Relaxed structures from a DFT study of cyclo[CH2CH2CH2CH2CH2CH] adsorbed on Ru(0001)

They can include metastable forms and reference structures, such as a clean host or a free molecule. Learned potentials proposed many of the starting structures, and made any amorphous part.

A slab (C6H11Ru64), relaxed in rev-vdW-DF2 with the first 32 atoms held:
81
Lattice="10.8425 0 0 -5.4212 9.3898 0 0 0 25" pbc="T T F"
Ru 0 1.565 6
Ru 2.711 1.565 6
Ru 5.421 1.565 6
Ru 8.132 1.565 6
Ru -1.355 3.912 6
Ru 1.355 3.912 6
Ru 4.066 3.912 6
Ru 6.777 3.912 6
Ru -2.711 6.26 6
Ru 0 6.26 6
Ru 2.711 6.26 6
Ru 5.421 6.26 6
Ru -4.066 8.607 6
Ru -1.355 8.607 6
Ru 1.355 8.607 6
Ru 4.066 8.607 6
Ru 1.355 0.783 8.138
Ru 4.066 0.783 8.138
Ru 6.777 0.783 8.138
Ru 9.487 0.783 8.138
Ru 0 3.13 8.138
Ru 2.711 3.13 8.138
Ru 5.421 3.13 8.138
Ru 8.132 3.13 8.138
Ru -1.355 5.477 8.138
Ru 1.355 5.477 8.138
Ru 4.066 5.477 8.138
Ru 6.777 5.477 8.138
Ru -2.711 7.825 8.138
Ru 0 7.825 8.138
Ru 2.711 7.825 8.138
Ru 5.421 7.825 8.138
Ru 0.008 1.565 10.274
Ru 2.718 1.561 10.26
Ru 5.426 1.563 10.273
Ru 8.138 1.563 10.27
Ru -1.348 3.902 10.27
Ru 1.362 3.91 10.267
Ru 4.073 3.91 10.266
Ru 6.784 3.903 10.269
Ru -2.706 6.263 10.27
Ru 0.009 6.255 10.268
Ru 2.717 6.256 10.274
Ru 5.425 6.255 10.268
Ru -4.052 8.598 10.26
Ru -1.355 8.601 10.26
Ru 1.364 8.6 10.278
Ru 4.071 8.599 10.279
Ru 1.343 0.801 12.318
Ru 4.086 0.803 12.319
Ru 6.781 0.787 12.332
Ru 9.49 0.786 12.331
Ru 0.01 3.121 12.334
Ru 2.712 3.131 12.333
Ru 5.419 3.12 12.333
Ru 8.134 3.104 12.326
Ru -1.34 5.461 12.334
Ru 1.374 5.471 12.331
Ru 4.053 5.47 12.33
Ru 6.768 5.458 12.335
Ru 0.02 7.835 12.332
Ru 2.714 7.819 12.34
Ru 5.407 7.834 12.333
Ru -2.707 7.82 12.376
H -1.375 5.443 14.369
H 6.81 5.44 14.375
C -2.707 7.995 14.541
H -2.709 9.1 14.638
H -0.526 7.797 14.695
H 5.957 7.79 14.705
C -3.961 7.455 15.231
C -1.448 7.459 15.226
C -1.44 5.947 15.383
C 6.878 5.943 15.389
H -0.527 5.602 15.896
H 5.97 5.595 15.906
H 8.145 4.317 16.073
C -2.7 5.419 16.062
H -4.037 7.904 16.246
H -1.368 7.909 16.24
H -2.697 5.749 17.118

A slab (C6H11Ru64), relaxed in rev-vdW-DF2 with the first 32 atoms held:
81
Lattice="10.8425 0 0 -5.4212 9.3898 0 0 0 25" pbc="T T F"
Ru 0 1.565 6
Ru 2.711 1.565 6
Ru 5.421 1.565 6
Ru 8.132 1.565 6
Ru -1.355 3.912 6
Ru 1.355 3.912 6
Ru 4.066 3.912 6
Ru 6.777 3.912 6
Ru -2.711 6.26 6
Ru 0 6.26 6
Ru 2.711 6.26 6
Ru 5.421 6.26 6
Ru -4.066 8.607 6
Ru -1.355 8.607 6
Ru 1.355 8.607 6
Ru 4.066 8.607 6
Ru 1.355 0.783 8.138
Ru 4.066 0.783 8.138
Ru 6.777 0.783 8.138
Ru 9.487 0.783 8.138
Ru 0 3.13 8.138
Ru 2.711 3.13 8.138
Ru 5.421 3.13 8.138
Ru 8.132 3.13 8.138
Ru -1.355 5.477 8.138
Ru 1.355 5.477 8.138
Ru 4.066 5.477 8.138
Ru 6.777 5.477 8.138
Ru -2.711 7.825 8.138
Ru 0 7.825 8.138
Ru 2.711 7.825 8.138
Ru 5.421 7.825 8.138
Ru 1.365 8.606 10.248
Ru 0.006 1.557 10.271
Ru 2.714 1.566 10.271
Ru 5.431 1.563 10.274
Ru 8.139 1.557 10.268
Ru -1.346 3.906 10.266
Ru 1.365 3.907 10.273
Ru 4.078 3.9 10.274
Ru 6.782 3.911 10.27
Ru -2.706 6.254 10.271
Ru 0.007 6.259 10.27
Ru 2.713 6.269 10.26
Ru 5.437 6.251 10.262
Ru -4.048 8.605 10.277
Ru -1.35 8.598 10.274
Ru 4.059 8.606 10.266
Ru 1.371 0.794 12.33
Ru 4.069 0.781 12.331
Ru 6.778 0.779 12.326
Ru 9.489 0.802 12.332
Ru -0.001 3.117 12.333
Ru 2.712 3.108 12.33
Ru 5.44 3.106 12.335
Ru 8.134 3.131 12.334
Ru -1.363 5.47 12.331
Ru 1.325 5.454 12.332
Ru 4.052 5.485 12.348
Ru 6.806 5.462 12.329
Ru -2.683 7.819 12.336
Ru -0.001 7.833 12.323
Ru 5.452 7.846 12.328
Ru 2.751 7.763 12.385
H 3.931 5.764 14.172
C 3.398 6.819 14.254
H 5.336 7.93 14.412
H 1.436 5.883 14.627
H 8.919 0.193 14.784
H 1.118 8.333 14.94
C 4.428 7.649 15.028
C 2.207 6.483 15.168
C 3.82 8.919 15.618
H 4.867 7.031 15.839
C 1.569 7.74 15.76
H 2.557 5.826 15.992
H 10.002 0.086 16.187
H 0.749 7.458 16.439
C 2.607 8.595 16.497
H 7.564 0.139 16.852
H 2.951 8.052 17.397

A slab (C6H11Ru64), relaxed in rev-vdW-DF2 with the first 32 atoms held:
81
Lattice="10.8425 0 0 -5.4212 9.3898 0 0 0 25" pbc="T T F"
Ru 0 1.565 6
Ru 2.711 1.565 6
Ru 5.421 1.565 6
Ru 8.132 1.565 6
Ru -1.355 3.912 6
Ru 1.355 3.912 6
Ru 4.066 3.912 6
Ru 6.777 3.912 6
Ru -2.711 6.26 6
Ru 0 6.26 6
Ru 2.711 6.26 6
Ru 5.421 6.26 6
Ru -4.066 8.607 6
Ru -1.355 8.607 6
Ru 1.355 8.607 6
Ru 4.066 8.607 6
Ru 1.355 0.783 8.138
Ru 4.066 0.783 8.138
Ru 6.777 0.783 8.138
Ru 9.487 0.783 8.138
Ru 0 3.13 8.138
Ru 2.711 3.13 8.138
Ru 5.421 3.13 8.138
Ru 8.132 3.13 8.138
Ru -1.355 5.477 8.138
Ru 1.355 5.477 8.138
Ru 4.066 5.477 8.138
Ru 6.777 5.477 8.138
Ru -2.711 7.825 8.138
Ru 0 7.825 8.138
Ru 2.711 7.825 8.138
Ru 5.421 7.825 8.138
Ru 0.004 1.561 10.281
Ru 2.727 1.556 10.259
Ru 5.425 1.559 10.256
Ru 8.141 1.559 10.275
Ru -1.344 3.906 10.271
Ru 1.361 3.911 10.281
Ru 4.075 3.912 10.264
Ru 6.783 3.911 10.277
Ru -2.706 6.255 10.277
Ru 0.01 6.255 10.275
Ru 2.716 6.255 10.267
Ru 5.426 6.257 10.271
Ru -4.061 8.6 10.264
Ru -1.348 8.607 10.256
Ru 1.359 8.605 10.264
Ru 4.073 8.605 10.267
Ru 1.337 0.774 12.34
Ru 6.79 0.776 12.326
Ru 9.47 0.78 12.335
Ru -0.018 3.14 12.333
Ru 2.709 3.15 12.34
Ru 5.45 3.144 12.322
Ru 8.142 3.128 12.333
Ru -1.349 5.47 12.333
Ru 1.349 5.494 12.335
Ru 4.072 5.499 12.326
Ru 6.776 5.477 12.336
Ru -2.709 7.793 12.322
Ru 0.012 7.816 12.326
Ru 2.71 7.825 12.336
Ru 5.406 7.809 12.326
Ru 4.052 0.791 12.38
H 1.534 0.677 14.352
H 2.888 3.026 14.353
C 3.716 0.984 14.498
H 4.661 2.942 14.705
H -2.926 8.575 14.703
C 2.443 0.271 14.92
C 3.694 2.443 14.922
H 4.59 0.48 14.952
H 1.177 2.446 16.149
C 2.057 0.486 16.395
C 3.313 2.667 16.396
H 3.26 3.748 16.606
H -4.326 9.38 16.604
C 1.992 1.976 16.73
H 4.124 2.253 17.023
H -2.6 9.382 17.022
H 1.744 2.118 17.794

A slab (C6H11Ru64), relaxed in rev-vdW-DF2 with the first 32 atoms held:
81
Lattice="10.8425 0 0 -5.4212 9.3898 0 0 0 25" pbc="T T F"
Ru 0 1.565 6
Ru 2.711 1.565 6
Ru 5.421 1.565 6
Ru 8.132 1.565 6
Ru -1.355 3.912 6
Ru 1.355 3.912 6
Ru 4.066 3.912 6
Ru 6.777 3.912 6
Ru -2.711 6.26 6
Ru 0 6.26 6
Ru 2.711 6.26 6
Ru 5.421 6.26 6
Ru -4.066 8.607 6
Ru -1.355 8.607 6
Ru 1.355 8.607 6
Ru 4.066 8.607 6
Ru 1.355 0.783 8.138
Ru 4.066 0.783 8.138
Ru 6.777 0.783 8.138
Ru 9.487 0.783 8.138
Ru 0 3.13 8.138
Ru 2.711 3.13 8.138
Ru 5.421 3.13 8.138
Ru 8.132 3.13 8.138
Ru -1.355 5.477 8.138
Ru 1.355 5.477 8.138
Ru 4.066 5.477 8.138
Ru 6.777 5.477 8.138
Ru -2.711 7.825 8.138
Ru 0 7.825 8.138
Ru 2.711 7.825 8.138
Ru 5.421 7.825 8.138
Ru 6.786 3.912 10.247
Ru 0.017 1.554 10.261
Ru 2.715 1.559 10.27
Ru 5.43 1.563 10.268
Ru 8.134 1.574 10.263
Ru -1.363 3.911 10.265
Ru 1.375 3.911 10.275
Ru 4.071 3.903 10.273
Ru -2.703 6.251 10.27
Ru 0.007 6.252 10.27
Ru 2.714 6.26 10.272
Ru 5.432 6.258 10.275
Ru -4.06 8.606 10.271
Ru -1.346 8.6 10.266
Ru 1.366 8.602 10.271
Ru 4.078 8.597 10.277
Ru 1.387 0.763 12.329
Ru 4.061 0.776 12.331
Ru 6.745 0.757 12.328
Ru 0.031 3.146 12.325
Ru 2.743 3.125 12.334
Ru 5.422 3.134 12.322
Ru -1.354 5.496 12.335
Ru 1.376 5.492 12.329
Ru 4.07 5.474 12.332
Ru 6.777 5.473 12.327
Ru -2.708 7.827 12.334
Ru 0.002 7.816 12.333
Ru 2.711 7.806 12.331
Ru 5.442 7.802 12.336
Ru 9.471 0.79 12.352
Ru 8.177 3.072 12.387
H 9.344 1.112 14.189
C 8.884 2.196 14.263
H 0.067 3.207 14.326
H -1.694 4.973 14.676
H 6.907 1.384 14.771
C -0.856 3 14.961
H 6.727 3.861 14.987
C 7.724 1.963 15.25
C -1.364 4.324 15.523
H -0.419 2.389 15.779
C 7.182 3.279 15.812
H -0.547 4.865 16.026
H 8.09 1.336 16.09
H 6.379 3.072 16.538
C 8.293 4.106 16.468
H 7.898 5.079 16.801
H 8.651 3.582 17.373

A slab (C6H11Ru64), relaxed in rev-vdW-DF2 with the first 32 atoms held:
81
Lattice="10.8425 0 0 -5.4212 9.3898 0 0 0 25" pbc="T T F"
Ru 0 1.565 6
Ru 2.711 1.565 6
Ru 5.421 1.565 6
Ru 8.132 1.565 6
Ru -1.355 3.912 6
Ru 1.355 3.912 6
Ru 4.066 3.912 6
Ru 6.777 3.912 6
Ru -2.711 6.26 6
Ru 0 6.26 6
Ru 2.711 6.26 6
Ru 5.421 6.26 6
Ru -4.066 8.607 6
Ru -1.355 8.607 6
Ru 1.355 8.607 6
Ru 4.066 8.607 6
Ru 1.355 0.783 8.138
Ru 4.066 0.783 8.138
Ru 6.777 0.783 8.138
Ru 9.487 0.783 8.138
Ru 0 3.13 8.138
Ru 2.711 3.13 8.138
Ru 5.421 3.13 8.138
Ru 8.132 3.13 8.138
Ru -1.355 5.477 8.138
Ru 1.355 5.477 8.138
Ru 4.066 5.477 8.138
Ru 6.777 5.477 8.138
Ru -2.711 7.825 8.138
Ru 0 7.825 8.138
Ru 2.711 7.825 8.138
Ru 5.421 7.825 8.138
Ru 6.786 3.912 10.248
Ru 0.016 1.556 10.262
Ru 2.715 1.559 10.271
Ru 5.429 1.564 10.269
Ru 8.135 1.574 10.26
Ru -1.362 3.911 10.266
Ru 1.374 3.91 10.277
Ru 4.071 3.904 10.274
Ru -2.703 6.252 10.268
Ru 0.007 6.252 10.271
Ru 2.714 6.261 10.272
Ru 5.431 6.258 10.274
Ru -4.061 8.606 10.27
Ru -1.346 8.601 10.266
Ru 1.365 8.602 10.273
Ru 4.078 8.596 10.274
Ru 1.386 0.766 12.329
Ru 4.059 0.775 12.331
Ru 6.747 0.759 12.332
Ru 9.474 0.79 12.348
Ru 2.739 3.124 12.335
Ru 5.42 3.137 12.323
Ru 0.032 3.15 12.327
Ru -1.354 5.497 12.332
Ru 1.372 5.489 12.33
Ru 4.07 5.476 12.331
Ru 6.778 5.474 12.326
Ru -2.708 7.827 12.334
Ru 0 7.813 12.333
Ru 2.712 7.804 12.33
Ru 5.441 7.801 12.335
Ru 8.174 3.069 12.385
H 9.357 1.078 14.174
C 8.836 2.138 14.253
H -0.052 3.232 14.395
H 6.871 1.225 14.649
H -1.876 4.907 14.762
H 6.578 3.68 14.943
C -0.963 2.965 15.014
C 7.65 1.821 15.18
C -1.554 4.245 15.598
H -0.524 2.348 15.826
C 7.029 3.09 15.766
H 8.001 1.169 16.008
H -0.782 4.799 16.156
H 6.21 2.822 16.453
C 8.079 3.941 16.488
H 7.627 4.883 16.837
H 8.424 3.402 17.39
